Relaxed crystal structures

CoNi3 (P63/mmc), relaxed in OFR2:
{"group": "P6_3/mmc", "cell": {"a": 4.901, "c": 4.018}, "sites": [["Co", "2c", "1/3", "2/3", 0.25], ["Ni", "6h", 0.8327, 0.6654, 0.25]]}
